Relaxed point defects in In2ZnSnN4 (I-42m)

Each is one defect in a periodic cell, named by the atoms that it adds and removes. Nearby atoms may have rearranged, and its site needn't be the most stable one. Unless it was free, the lattice is the bulk crystal's, which may come from another functional.

N in place of one Sn atom (In16N33Sn7Zn8, charge -1), loosely relaxed in r2SCAN:
64
Lattice="-9.7498 0 0 0 -9.7498 0 -4.8749 -4.8749 9.7858" pbc="T T T"
Zn -9.762 -9.753 0.028
Zn -4.861 -9.749 0.022
Sn -2.404 -7.316 0.025
Zn -4.883 -4.874 0.016
Zn -0.018 -4.883 0.02
Sn -7.324 -2.401 0.031
Sn -7.327 -7.316 0.053
N -3.658 -8.53 1.135
N -8.54 -3.679 1.111
N -6.095 -1.16 1.138
N -1.238 -1.23 1.149
N -8.547 -8.535 1.181
N -6.094 -6.085 1.167
N -1.167 -6.117 1.169
N -3.668 -3.66 1.161
In -4.855 -7.317 2.444
In -2.43 -4.907 2.415
In -7.328 -4.844 2.449
In -4.927 -2.424 2.416
In -7.379 -9.764 2.534
In -2.406 -9.738 2.469
In -9.736 -2.406 2.453
In -9.772 -7.395 2.565
N -8.401 -11.159 3.651
N -3.681 -10.971 3.727
N -11.086 -8.5 3.749
N -6.084 -8.508 3.733
N -8.527 -6.068 3.738
N -3.642 -6.095 3.734
N -10.984 -3.655 3.729
N -6.065 -3.673 3.738
Zn -2.623 -2.603 4.679
Sn -4.908 -9.754 4.89
Zn -12.177 -7.334 4.883
Zn -7.328 -7.312 4.896
Sn -9.771 -4.888 4.894
Sn -4.857 -4.884 4.876
Zn -7.313 -2.435 4.876
N -10.114 -10.037 5.198
N -10.838 -10.691 5.845
N -6.064 -6.058 6.045
N -3.636 -3.638 6.048
N -6.097 -10.987 6.054
N -3.688 -8.53 6.057
N -8.382 -8.357 6.136
N -10.998 -6.084 6.058
N -8.542 -3.663 6.051
In -4.898 -12.204 7.328
In -7.349 -9.717 7.282
In -9.735 -7.334 7.293
In -12.196 -4.879 7.345
In -7.319 -4.919 7.348
In -4.929 -7.303 7.36
In -9.636 -12.28 7.45
In -12.325 -9.627 7.469
N -10.995 -13.381 8.63
N -6.095 -13.421 8.627
N -13.409 -11.012 8.626
N -8.518 -10.948 8.642
N -10.965 -8.519 8.639
N -13.421 -6.082 8.632
N -6.085 -8.561 8.658
N -8.563 -6.074 8.656
Sn -7.329 -7.32 9.772

N in place of one Sn atom (In16N33Sn7Zn8, charge +2, atomic moments summing to 0.7 μB), loosely relaxed in r2SCAN:
64
Lattice="-9.7498 0 0 0 -9.7498 0 -4.8749 -4.8749 9.7858" pbc="T T T"
Zn -4.912 -9.705 0.023
Sn -2.443 -7.326 0.001
Zn -9.715 -4.903 0.03
Zn -4.891 -4.886 0.005
Sn -7.336 -2.433 0.006
Sn -2.453 -2.447 0.01
N -8.543 -8.528 1.114
N -3.651 -8.527 1.198
N -1.188 -6.175 1.215
N -6.097 -6.089 1.171
N -3.675 -3.668 1.168
N -8.537 -3.632 1.212
N -6.187 -1.176 1.218
N -1.217 -1.204 1.154
In -2.475 -9.807 2.438
In -2.448 -4.915 2.429
In -9.822 -2.455 2.448
In -4.92 -2.441 2.425
In -7.444 -9.707 2.52
In -9.727 -7.439 2.524
In -4.905 -7.322 2.464
In -7.332 -4.903 2.466
N -3.682 -10.982 3.739
N -6.146 -8.544 3.747
N -8.551 -6.142 3.749
N -10.989 -3.673 3.744
N -3.638 -6.135 3.759
N -6.115 -3.656 3.751
N -9.027 -10.67 3.968
N -10.744 -8.977 3.979
N -10.117 -10.075 4.538
Zn -2.502 -2.493 4.777
Sn -4.92 -9.766 4.884
Zn -7.266 -7.262 4.909
Sn -9.77 -4.917 4.885
Sn -4.848 -4.866 4.907
Zn -2.504 -7.307 5.02
Zn -7.244 -2.554 5.043
N -10.714 -10.681 5.644
N -6.119 -10.99 6.049
N -3.709 -8.544 6.035
N -10.994 -6.121 6.045
N -8.548 -3.698 6.032
N -3.618 -3.615 6.043
N -6.067 -6.059 6.072
N -8.272 -8.268 6.265
In -9.701 -12.107 7.208
In -12.127 -9.694 7.224
In -12.175 -4.856 7.348
In -4.857 -12.179 7.353
In -7.286 -9.764 7.378
In -9.772 -7.29 7.38
In -4.893 -7.318 7.37
In -7.326 -4.891 7.372
N -6.092 -13.399 8.623
N -10.928 -13.326 8.556
N -8.55 -10.965 8.623
N -13.338 -10.922 8.562
N -10.978 -8.545 8.631
N -13.402 -6.082 8.621
N -6.062 -8.553 8.696
N -8.566 -6.062 8.692
Sn -12.17 -12.164 9.764
Zn -4.878 -4.872 9.759

N in place of one Sn atom (In16N33Sn7Zn8, charge -2, atomic moments summing to 0.7 μB), loosely relaxed in r2SCAN:
64
Lattice="-9.7498 0 0 0 -9.7498 0 -4.8749 -4.8749 9.7858" pbc="T T T"
Zn -0.023 -9.756 0.021
Sn -7.343 -7.3 0.025
Zn -4.937 -9.727 0.074
N -3.691 -8.512 1.145
N -1.182 -6.085 1.084
N -3.695 -3.658 1.143
N -8.566 -8.537 1.189
N -6.108 -6.076 1.16
N -8.555 -3.619 1.178
N -6.229 -1.168 1.247
N -1.256 -1.213 1.159
In -2.473 -4.95 2.376
In -7.324 -4.847 2.444
In -4.899 -2.403 2.415
In -2.402 -9.686 2.496
In -9.807 -7.338 2.515
In -4.904 -7.323 2.453
In -9.863 -2.464 2.461
In -7.494 -9.741 2.63
N -3.661 -10.98 3.719
N -11.09 -8.409 3.714
N -8.509 -6.077 3.717
N -3.718 -6.063 3.725
N -11.013 -3.776 3.688
N -6.129 -3.595 3.738
N -6.117 -8.545 3.757
N -8.911 -11.022 4.069
Zn -2.413 -2.474 4.759
Sn -4.881 -9.773 4.892
Zn -2.455 -7.301 4.854
Zn -7.279 -7.24 4.895
Sn -9.77 -4.929 4.884
Sn -4.855 -4.798 4.885
Zn -7.278 -2.529 5.022
N -9.499 -10.544 5.19
N -10.661 -11.054 5.683
N -3.648 -8.565 6.042
N -3.616 -3.562 6.031
N -6.125 -10.975 6.056
N -11.027 -6.069 6.063
N -6.02 -6.024 6.05
N -8.538 -3.725 6.069
N -8.307 -8.201 6.206
In -12.018 -9.752 7.177
In -7.391 -9.692 7.275
In -9.755 -7.284 7.316
In -4.889 -7.342 7.326
In -12.225 -4.852 7.336
In -9.706 -12.261 7.378
In -4.871 -12.148 7.356
In -7.312 -4.948 7.378
N -11.004 -13.394 8.642
N -6.088 -13.406 8.621
N -8.55 -10.96 8.609
N -13.31 -10.919 8.551
N -10.978 -8.52 8.618
N -13.437 -6.079 8.621
N -6.083 -8.543 8.651
N -8.606 -6.038 8.719
Sn -7.318 -12.189 9.777
Zn -14.598 -9.73 9.75
Zn -9.774 -9.747 9.769
Sn -12.22 -7.293 9.78
Sn -7.339 -7.313 9.765

N in place of one In atom (In15N33Sn8Zn8, charge +2), loosely relaxed in r2SCAN:
64
Lattice="-9.7498 0 0 0 -9.7498 0 -4.8749 -4.8749 9.7858" pbc="T T T"
Zn -0.01 -9.708 0.006
Sn -7.416 -7.35 0.019
Sn -2.349 -7.281 0.031
Zn -0.01 -4.933 0.018
N -8.576 -8.589 1.097
N -3.669 -8.493 1.12
N -6.107 -6.14 1.12
N -1.183 -6.062 1.128
N -8.558 -3.643 1.124
N -6.095 -1.212 1.15
N -1.219 -1.238 1.121
N -3.681 -3.671 1.152
In -2.551 -9.832 2.25
In -7.241 -4.816 2.255
In -7.361 -9.694 2.376
In -4.887 -7.315 2.431
In -2.413 -4.939 2.378
In -9.764 -2.442 2.416
In -4.894 -2.447 2.417
N -9.764 -7.274 3.545
N -10.545 -8.165 3.644
N -8.504 -10.998 3.693
N -3.626 -10.949 3.703
N -6.096 -8.552 3.716
N -8.971 -6.391 3.661
N -3.683 -6.077 3.718
N -6.16 -3.689 3.702
N -11.026 -3.629 3.696
Zn -2.477 -12.172 4.873
Sn -4.875 -9.77 4.866
Sn -4.906 -4.864 4.866
Zn -7.3 -2.461 4.873
Sn -9.565 -9.911 5.019
Sn -9.958 -4.711 5.023
Zn -7.123 -7.501 5.059
Zn -2.661 -7.118 5.068
N -10.979 -10.972 6.023
N -6.107 -10.983 6.01
N -3.647 -8.547 6.02
N -6.124 -6.092 6.024
N -8.542 -3.658 6.027
N -3.675 -3.649 6.011
N -8.505 -8.527 6.079
N -11.019 -6.096 6.086
In -4.89 -12.19 7.332
In -4.886 -7.322 7.341
In -9.756 -12.187 7.408
In -7.264 -9.796 7.393
In -12.19 -9.749 7.354
In -9.763 -7.317 7.374
In -7.331 -4.885 7.354
In -12.26 -4.834 7.397
N -10.986 -13.402 8.626
N -6.107 -13.422 8.598
N -13.416 -10.963 8.594
N -8.525 -10.98 8.633
N -10.972 -8.544 8.636
N -6.075 -8.534 8.618
N -13.445 -6.11 8.611
N -8.549 -6.093 8.635
Zn -9.732 -9.765 9.76
Sn -7.333 -7.357 9.759
Sn -12.191 -7.283 9.761
Zn -9.792 -4.873 9.759

N in place of one In atom (In15N33Sn8Zn8, charge -2), loosely relaxed in r2SCAN:
64
Lattice="-9.7498 0 0 0 -9.7498 0 -4.8749 -4.8749 9.7858" pbc="T T T"
Sn -7.388 -7.371 0.015
Sn -2.392 -7.333 0.037
Zn -4.872 -4.925 0.011
Sn -7.307 -2.467 0.01
Sn -2.461 -2.479 0.008
Zn -4.866 -0.027 0.035
Zn -0.022 -0.022 0.004
N -1.255 -5.988 0.975
N -8.558 -8.627 1.053
N -6.116 -6.151 1.149
N -8.547 -3.705 1.137
N -1.231 -1.254 1.147
N -3.577 -8.599 1.235
N -3.678 -3.696 1.17
N -6.105 -1.239 1.169
In -7.404 -9.712 2.41
In -4.877 -7.362 2.433
In -7.386 -4.986 2.414
In -2.362 -4.979 2.419
In -9.748 -2.464 2.433
In -4.892 -2.468 2.441
In -2.241 -9.701 2.588
N -9.497 -7.236 3.538
N -10.68 -6.875 3.487
N -8.505 -11.022 3.722
N -3.662 -10.994 3.726
N -6.106 -8.569 3.732
N -3.727 -6.075 3.722
N -6.173 -3.712 3.706
N -11.032 -3.614 3.724
N -8.538 -6.232 3.879
Sn -9.887 -9.757 4.691
Sn -4.889 -9.794 4.869
Zn -2.545 -7.152 4.949
Sn -9.873 -4.874 4.877
Sn -4.93 -4.877 4.88
Zn -7.354 -2.467 4.872
Zn -2.469 -2.44 4.899
Zn -7.265 -7.438 4.973
N -10.975 -11.018 6.037
N -6.118 -10.996 6.04
N -8.619 -8.617 6.001
N -3.627 -8.545 5.986
N -6.113 -6.124 6.047
N -8.574 -3.704 6.019
N -11.024 -6.085 6.13
N -3.692 -3.685 6.054
In -9.772 -12.217 7.33
In -4.907 -12.208 7.349
In -12.161 -9.784 7.308
In -7.388 -9.802 7.33
In -9.764 -7.363 7.33
In -4.878 -7.348 7.312
In -7.361 -4.912 7.326
In -12.23 -4.867 7.417
N -6.127 -13.461 8.599
N -13.4 -10.979 8.582
N -8.566 -11.037 8.633
N -10.971 -8.576 8.64
N -6.134 -8.53 8.559
N -13.432 -6.167 8.625
N -8.562 -6.129 8.632
N -10.951 -13.433 8.655
Zn -4.897 -9.772 9.723

N in place of one In atom (In15N33Sn8Zn8, charge +1, atomic moments summing to 0.7 μB), loosely relaxed in r2SCAN:
64
Lattice="-9.7498 0 0 0 -9.7498 0 -4.8749 -4.8749 9.7858" pbc="T T T"
Zn -9.737 -9.72 0.011
Sn -7.368 -7.351 0.004
Zn -4.892 -4.897 0.016
Sn -7.327 -2.452 0.016
Sn -2.437 -2.431 0.035
N -1.322 -5.935 0.939
N -8.563 -8.555 1.074
N -3.654 -8.516 1.177
N -6.139 -6.117 1.167
N -8.563 -3.675 1.182
N -3.667 -3.673 1.16
N -6.1 -1.221 1.151
N -1.204 -1.195 1.187
In -7.374 -9.681 2.367
In -2.383 -9.67 2.418
In -4.907 -7.318 2.448
In -7.424 -4.981 2.422
In -2.431 -4.916 2.435
In -4.895 -2.446 2.43
In -9.748 -2.427 2.469
N -9.972 -7.11 3.227
N -10.518 -8.219 3.627
N -8.49 -10.965 3.722
N -3.607 -10.931 3.7
N -6.119 -8.548 3.727
N -3.674 -6.096 3.732
N -10.988 -3.674 3.722
N -6.17 -3.72 3.691
N -8.874 -6.519 3.774
Zn -2.44 -12.171 4.866
Sn -4.888 -9.769 4.861
Sn -9.584 -9.73 4.939
Zn -7.302 -7.433 4.944
Sn -9.866 -4.874 4.94
Sn -4.907 -4.866 4.874
Zn -7.304 -2.457 4.861
Zn -2.615 -7.14 5.067
N -6.101 -10.987 6.032
N -10.944 -10.921 5.962
N -3.655 -8.545 6.015
N -6.135 -6.12 5.993
N -8.538 -3.706 5.987
N -3.654 -3.662 6.022
N -11.009 -6.119 6.112
N -8.477 -8.538 6.177
In -9.756 -12.186 7.293
In -4.871 -12.197 7.33
In -12.164 -9.751 7.315
In -4.901 -7.322 7.323
In -7.33 -4.908 7.322
In -7.267 -9.791 7.417
In -9.753 -7.326 7.41
In -12.229 -4.854 7.407
N -10.937 -13.388 8.604
N -6.101 -13.443 8.585
N -13.39 -10.96 8.584
N -8.562 -11 8.627
N -13.436 -6.139 8.621
N -10.98 -8.561 8.656
N -6.075 -8.515 8.658
N -8.53 -6.084 8.659
Sn -7.317 -12.242 9.746
Zn -14.568 -9.75 9.749
Zn -9.776 -4.88 9.784

N in place of one In atom (In15N33Sn8Zn8, charge -1, atomic moments summing to 0.7 μB), loosely relaxed in r2SCAN:
64
Lattice="-9.7498 0 0 0 -9.7498 0 -4.8749 -4.8749 9.7858" pbc="T T T"
Sn -7.383 -7.381 0.018
Zn -4.878 -4.919 0.006
Sn -2.472 -2.481 0.012
Sn -7.3 -2.447 0.002
Zn -4.864 -0.03 0.044
Zn -0.011 -0.025 0.011
Sn -2.376 -7.323 0.055
N -1.283 -5.928 1.008
N -8.551 -8.638 1.056
N -6.105 -6.16 1.146
N -8.535 -3.696 1.121
N -1.225 -1.269 1.146
N -3.561 -8.592 1.243
N -3.706 -3.68 1.171
N -6.11 -1.224 1.177
In -7.412 -9.718 2.43
In -4.876 -7.373 2.438
In -7.346 -4.947 2.382
In -2.433 -4.931 2.43
In -9.743 -2.483 2.423
In -4.9 -2.444 2.449
In -2.255 -9.74 2.568
N -10.597 -7.121 3.172
N -9.414 -7.193 3.387
N -8.526 -11.034 3.732
N -3.654 -10.997 3.739
N -6.115 -8.56 3.74
N -3.722 -6.087 3.738
N -6.17 -3.701 3.708
N -11.022 -3.646 3.731
N -8.564 -6.163 3.833
Sn -9.914 -9.819 4.741
Sn -4.89 -9.79 4.869
Sn -4.948 -4.875 4.888
Sn -9.838 -4.819 4.93
Zn -7.342 -2.452 4.875
Zn -2.478 -2.458 4.914
Zn -7.279 -7.431 4.97
Zn -2.631 -7.105 5.05
N -6.112 -10.993 6.039
N -8.633 -8.611 5.972
N -3.643 -8.552 6.012
N -8.541 -3.683 6.05
N -10.993 -11.051 6.072
N -11.009 -6.097 6.076
N -6.131 -6.122 6.053
N -3.7 -3.692 6.057
In -12.173 -9.789 7.332
In -7.393 -9.803 7.313
In -9.762 -7.366 7.32
In -4.902 -7.349 7.331
In -9.758 -12.213 7.37
In -4.905 -12.202 7.356
In -12.221 -4.863 7.405
In -7.346 -4.906 7.364
N -6.112 -13.448 8.623
N -13.409 -10.981 8.606
N -10.969 -8.567 8.635
N -6.149 -8.547 8.57
N -13.426 -6.161 8.608
N -8.569 -6.135 8.632
N -10.945 -13.445 8.659
N -8.545 -11.023 8.652
Zn -4.888 -9.763 9.738

N in place of one In atom (In15N33Sn8Zn8, charge +3, atomic moments summing to 0.7 μB), loosely relaxed in r2SCAN:
64
Lattice="-9.7498 0 0 0 -9.7498 0 -4.8749 -4.8749 9.7858" pbc="T T T"
Zn -4.875 -4.904 0.033
Sn -7.29 -2.436 0.011
Sn -2.439 -2.435 0.03
Sn -2.395 -7.425 0.093
N -8.417 -8.71 0.948
N -3.713 -8.544 1.184
N -6.149 -6.104 1.17
N -3.627 -3.711 1.171
N -8.56 -3.621 1.171
N -6.068 -1.216 1.152
N -1.222 -1.194 1.177
N -1.004 -6.49 1.768
In -7.285 -9.747 2.444
In -2.434 -9.704 2.417
In -7.482 -4.984 2.398
In -4.907 -7.294 2.454
In -2.445 -4.846 2.532
In -4.896 -2.478 2.451
In -9.76 -2.403 2.472
N -10.179 -7.059 2.844
N -10.702 -8.177 3.439
N -9.105 -6.399 3.462
N -8.528 -10.926 3.727
N -3.624 -10.95 3.72
N -6.106 -8.523 3.741
N -3.686 -6.083 3.745
N -6.218 -3.73 3.684
N -10.979 -3.628 3.761
Zn -12.187 -12.146 4.907
Sn -4.887 -9.771 4.879
Sn -9.642 -9.631 4.859
Sn -9.872 -4.902 4.927
Sn -4.935 -4.85 4.878
Zn -7.343 -2.451 4.864
Zn -7.233 -7.449 4.997
Zn -2.59 -7.187 5.004
N -6.128 -10.984 6.024
N -10.917 -10.876 5.968
N -3.661 -8.535 6.022
N -6.138 -6.095 6.029
N -8.55 -3.716 5.991
N -3.676 -3.641 6.017
N -8.501 -8.499 6.121
N -11.019 -6.139 6.089
In -9.705 -12.151 7.305
In -4.901 -12.187 7.319
In -12.156 -9.727 7.308
In -4.891 -7.309 7.33
In -12.225 -4.849 7.349
In -7.293 -9.786 7.389
In -9.758 -7.313 7.402
In -7.341 -4.881 7.351
N -10.939 -13.385 8.575
N -6.076 -13.422 8.64
N -13.423 -10.951 8.592
N -13.406 -6.112 8.623
N -8.46 -11.007 8.73
N -10.959 -8.566 8.665
N -6.083 -8.542 8.663
N -8.531 -6.09 8.66
Zn -14.432 -9.589 9.637
Sn -12.167 -12.16 9.715
Zn -9.764 -4.872 9.769
Zn -4.897 -4.929 9.759

Zn in place of one N atom (In16N31Sn8Zn9, charge +1), loosely relaxed in r2SCAN:
64
Lattice="-9.7498 0 0 0 -9.7498 0 -4.8749 -4.8749 9.7858" pbc="T T T"
Zn -4.795 -9.734 0.027
Sn -2.447 -7.299 0.011
Zn -4.833 -4.863 0.001
Sn -7.288 -2.619 0.024
Sn -2.5 -2.447 0.009
Sn -7.494 -7.002 0.125
Zn -7.496 -9.62 0.217
N -1.222 -6.082 1.147
N -6.146 -1.222 1.133
N -3.665 -8.515 1.17
N -6.053 -5.98 1.19
N -8.579 -3.695 1.189
N -3.689 -3.646 1.179
N -1.267 -1.237 1.181
In -9.656 -7.252 2.384
In -2.449 -4.871 2.45
In -2.439 -9.711 2.471
In -4.9 -7.298 2.451
In -7.305 -4.826 2.522
In -9.763 -2.428 2.467
In -4.872 -2.407 2.486
In -7.346 -9.786 2.713
N -10.89 -8.487 3.679
N -3.668 -6.082 3.733
N -10.991 -3.648 3.738
N -3.649 -10.93 3.754
N -6.08 -8.497 3.804
N -8.5 -6.086 3.777
N -6.111 -3.595 3.788
N -8.578 -11.045 3.856
Zn -2.419 -7.278 4.834
Zn -2.443 -12.17 4.874
Sn -9.772 -9.739 4.929
Sn -4.854 -9.728 4.94
Zn -7.308 -7.293 4.945
Sn -9.76 -4.858 4.88
Sn -4.884 -4.86 4.885
Zn -7.328 -12.201 4.989
N -3.619 -8.444 6.024
N -10.965 -6.098 6.024
N -3.677 -3.617 6.025
N -11 -10.977 6.054
N -6.102 -10.953 6.066
N -8.535 -8.517 6.061
N -6.089 -6.062 6.074
N -8.606 -3.651 6.109
In -12.182 -4.842 7.205
In -4.874 -12.167 7.342
In -12.191 -9.708 7.282
In -7.326 -9.744 7.344
In -9.752 -7.294 7.333
In -4.88 -7.305 7.326
In -7.347 -4.864 7.326
In -9.825 -12.173 7.4
N -6.094 -13.404 8.635
N -8.545 -10.974 8.636
N -13.49 -10.813 8.557
N -10.925 -8.574 8.601
N -6.12 -8.483 8.627
N -8.558 -6.068 8.639
N -13.33 -6.063 8.692
N -11.149 -13.366 8.753
Zn -5.167 -5.082 9.616
Zn -4.954 -9.699 9.776

Zn in place of one N atom (In16N31Sn8Zn9, charge +3), loosely relaxed in r2SCAN:
64
Lattice="-9.7498 0 0 0 -9.7498 0 -4.8749 -4.8749 9.7858" pbc="T T T"
Zn -4.772 -9.723 0.004
Sn -2.456 -7.3 0.007
Sn -7.304 -7.046 0.011
Zn -4.831 -4.851 0.002
Zn -0.064 -4.843 0.012
Sn -7.324 -2.603 0.013
Sn -2.486 -2.451 0.005
Zn -7.509 -9.583 0.17
N -6.214 -1.16 1.13
N -3.669 -8.513 1.17
N -1.215 -6.103 1.162
N -6.047 -5.992 1.207
N -8.579 -3.691 1.192
N -3.697 -3.634 1.182
N -1.262 -1.231 1.177
In -2.456 -9.729 2.463
In -9.769 -7.26 2.496
In -4.871 -7.296 2.468
In -2.454 -4.864 2.461
In -7.317 -4.831 2.516
In -9.777 -2.432 2.461
In -4.883 -2.4 2.479
In -7.264 -9.808 2.771
N -10.956 -8.521 3.726
N -3.666 -6.075 3.75
N -10.991 -3.643 3.739
N -8.592 -11.007 3.82
N -3.664 -10.935 3.751
N -6.06 -8.477 3.817
N -8.504 -6.107 3.757
N -6.121 -3.59 3.764
Zn -2.451 -12.173 4.872
Sn -9.789 -9.737 4.947
Zn -2.443 -7.28 4.866
Sn -9.759 -4.86 4.871
Sn -4.896 -4.845 4.881
Zn -7.32 -12.186 4.968
Sn -4.843 -9.733 4.956
Zn -7.315 -7.292 4.955
N -10.954 -6.108 6.015
N -3.686 -3.609 6.022
N -11.011 -10.981 6.063
N -6.098 -10.949 6.071
N -8.54 -8.519 6.062
N -3.632 -8.457 6.064
N -6.096 -6.057 6.066
N -8.579 -3.65 6.065
In -12.185 -4.852 7.166
In -4.88 -12.175 7.346
In -12.189 -9.715 7.306
In -7.324 -9.74 7.348
In -9.754 -7.294 7.339
In -4.9 -7.292 7.335
In -7.353 -4.863 7.316
In -9.774 -12.171 7.351
N -6.116 -13.394 8.624
N -8.551 -10.965 8.639
N -13.459 -10.875 8.616
N -10.939 -8.559 8.624
N -6.105 -8.499 8.639
N -8.55 -6.076 8.637
N -11.068 -13.408 8.684
N -13.339 -6.035 8.692
Zn -5.198 -5.061 9.607

Zn in place of one N atom (In16N31Sn8Zn9, charge -1), loosely relaxed in r2SCAN:
64
Lattice="-9.7498 0 0 0 -9.7498 0 -4.8749 -4.8749 9.7858" pbc="T T T"
Zn -4.84 -9.731 -0.001
Sn -2.404 -7.289 0.032
Zn -9.71 -4.867 0
Sn -7.283 -2.42 0.029
Zn -8.833 -8.662 0.853
N -6.024 -6.043 1.135
N -3.627 -8.525 1.168
N -1.208 -6.03 1.174
N -3.717 -3.688 1.182
N -8.515 -3.643 1.164
N -1.317 -1.339 1.183
N -6.069 -1.177 1.17
In -4.867 -7.304 2.443
In -7.312 -4.905 2.432
In -2.432 -9.751 2.466
In -2.456 -4.845 2.47
In -9.731 -2.448 2.467
In -4.883 -2.428 2.47
In -7.289 -9.775 2.559
In -9.914 -7.294 2.618
N -3.66 -6.082 3.748
N -6.097 -3.675 3.732
N -8.522 -11.027 3.81
N -3.646 -10.98 3.756
N -6.073 -8.508 3.771
N -8.545 -6.094 3.759
N -10.983 -3.635 3.755
N -11.091 -8.555 3.887
Zn -12.182 -12.175 4.921
Sn -9.747 -9.755 4.905
Sn -4.848 -9.747 4.909
Zn -7.307 -7.298 4.9
Zn -2.487 -7.257 4.941
Sn -4.868 -4.861 4.907
Sn -9.764 -4.85 4.9
Zn -7.259 -2.466 4.898
N -8.516 -8.524 6.047
N -8.485 -3.662 6.004
N -10.956 -10.967 6.06
N -6.068 -10.988 6.051
N -3.662 -8.489 6.052
N -10.981 -6.073 6.058
N -6.091 -6.089 6.056
N -3.644 -3.648 6.066
In -9.641 -12.141 7.271
In -12.144 -9.678 7.299
In -7.277 -9.748 7.315
In -9.739 -7.289 7.317
In -4.891 -7.336 7.322
In -7.341 -4.874 7.309
In -4.817 -12.155 7.371
In -12.151 -4.824 7.37
N -10.772 -13.399 8.518
N -6.07 -13.414 8.638
N -13.357 -10.852 8.571
N -8.478 -10.944 8.631
N -10.94 -8.488 8.63
N -6.082 -8.539 8.642
N -8.519 -6.097 8.635
N -13.414 -6.072 8.65
Zn -5.301 -5.296 9.487
Sn -12.016 -12.121 9.631
Zn -9.733 -9.736 9.757
Sn -7.4 -7.412 9.78

Zn in place of one Sn atom (In16N32Sn7Zn9, charge -2), relaxed in r2SCAN:
64
Lattice="-9.7498 0 0 0 -9.7498 0 -4.8749 -4.8749 9.7858" pbc="T T T"
Zn -9.752 -9.751 0.017
N -8.531 -8.528 1.159
N -3.652 -8.545 1.154
N -6.09 -6.087 1.15
N -1.207 -6.1 1.152
N -3.664 -3.66 1.151
N -8.548 -3.649 1.152
N -6.102 -1.203 1.151
N -1.224 -1.222 1.159
In -4.871 -7.32 2.44
In -7.323 -4.87 2.44
In -2.43 -4.881 2.439
In -4.882 -2.427 2.439
In -7.359 -9.77 2.498
In -2.394 -9.731 2.499
In -9.771 -7.358 2.498
In -9.732 -2.392 2.499
N -3.663 -10.978 3.735
N -6.089 -8.522 3.731
N -8.524 -6.089 3.733
N -3.654 -6.097 3.735
N -10.979 -3.663 3.732
N -6.097 -3.654 3.732
N -8.536 -10.965 3.772
N -10.966 -8.536 3.773
Zn -12.157 -12.156 4.912
Zn -7.345 -12.157 4.868
Zn -9.75 -9.749 4.895
Sn -4.877 -9.75 4.889
Zn -12.159 -7.346 4.869
Zn -7.343 -7.34 4.913
Sn -9.752 -4.876 4.89
Sn -4.877 -4.875 4.886
N -10.972 -10.964 6.01
N -6.092 -10.974 6.048
N -8.536 -8.527 6.008
N -10.979 -6.086 6.049
N -6.095 -6.09 6.047
N -8.528 -3.661 6.049
N -3.661 -3.656 6.046
N -3.667 -8.524 6.05
In -4.873 -12.179 7.339
In -9.773 -12.142 7.282
In -12.145 -9.768 7.284
In -7.36 -9.727 7.282
In -9.733 -7.356 7.284
In -4.884 -7.32 7.339
In -12.182 -4.867 7.339
In -7.322 -4.878 7.339
N -10.957 -13.401 8.63
N -6.088 -13.413 8.632
N -13.405 -10.954 8.628
N -8.531 -10.97 8.621
N -10.973 -8.528 8.625
N -6.1 -8.545 8.63
N -13.415 -6.086 8.629
N -8.547 -6.097 8.628
Sn -12.19 -12.188 9.782
Sn -7.314 -12.188 9.782
Zn -9.75 -9.749 9.764
Zn -4.877 -9.749 9.783
Sn -12.19 -7.311 9.783
Sn -7.314 -7.311 9.781
Zn -9.751 -4.874 9.782

Zn in place of one Sn atom (In16N32Sn7Zn9, charge -1, atomic moments summing to 0.8 μB), loosely relaxed in r2SCAN:
64
Lattice="-9.7498 0 0 0 -9.7498 0 -4.8749 -4.8749 9.7858" pbc="T T T"
Zn -9.751 -9.752 0.012
Sn -7.316 -2.436 0.001
N -8.533 -8.53 1.155
N -3.653 -8.543 1.154
N -6.092 -6.089 1.153
N -1.208 -6.098 1.153
N -8.549 -3.653 1.153
N -3.663 -3.659 1.154
N -6.099 -1.202 1.151
N -1.223 -1.219 1.156
In -4.872 -7.32 2.441
In -7.323 -4.872 2.442
In -2.431 -4.88 2.44
In -4.881 -2.428 2.441
In -7.358 -9.772 2.486
In -2.395 -9.73 2.488
In -9.771 -7.357 2.487
In -9.73 -2.394 2.487
N -3.654 -10.974 3.739
N -6.1 -8.525 3.735
N -8.528 -6.099 3.738
N -3.652 -6.099 3.738
N -10.977 -3.653 3.735
N -6.1 -3.652 3.736
N -8.542 -10.959 3.776
N -10.963 -8.539 3.778
Zn -12.153 -12.152 4.897
Zn -7.347 -12.156 4.869
Zn -9.751 -9.748 4.861
Sn -4.877 -9.75 4.891
Zn -12.158 -7.347 4.873
Zn -7.347 -7.346 4.899
Sn -9.753 -4.876 4.892
Sn -4.877 -4.875 4.881
N -10.959 -10.95 6.017
N -6.095 -10.974 6.045
N -8.55 -8.54 6.018
N -3.665 -8.523 6.048
N -10.98 -6.088 6.048
N -6.104 -6.1 6.044
N -8.528 -3.658 6.045
N -3.65 -3.646 6.042
In -4.876 -12.179 7.337
In -9.76 -12.15 7.295
In -12.154 -9.756 7.298
In -7.351 -9.74 7.295
In -9.744 -7.346 7.299
In -4.879 -7.321 7.341
In -12.181 -4.872 7.341
In -7.323 -4.874 7.338
N -10.955 -13.398 8.626
N -6.087 -13.414 8.63
N -13.405 -10.955 8.625
N -8.533 -10.968 8.627
N -10.97 -8.531 8.63
N -6.102 -8.546 8.627
N -13.415 -6.086 8.628
N -8.545 -6.096 8.626
Sn -12.19 -12.187 9.783
Sn -7.313 -12.189 9.783
Zn -4.878 -9.751 9.782
Zn -9.75 -9.75 9.773
Sn -7.314 -7.312 9.783
Zn -9.75 -4.873 9.781
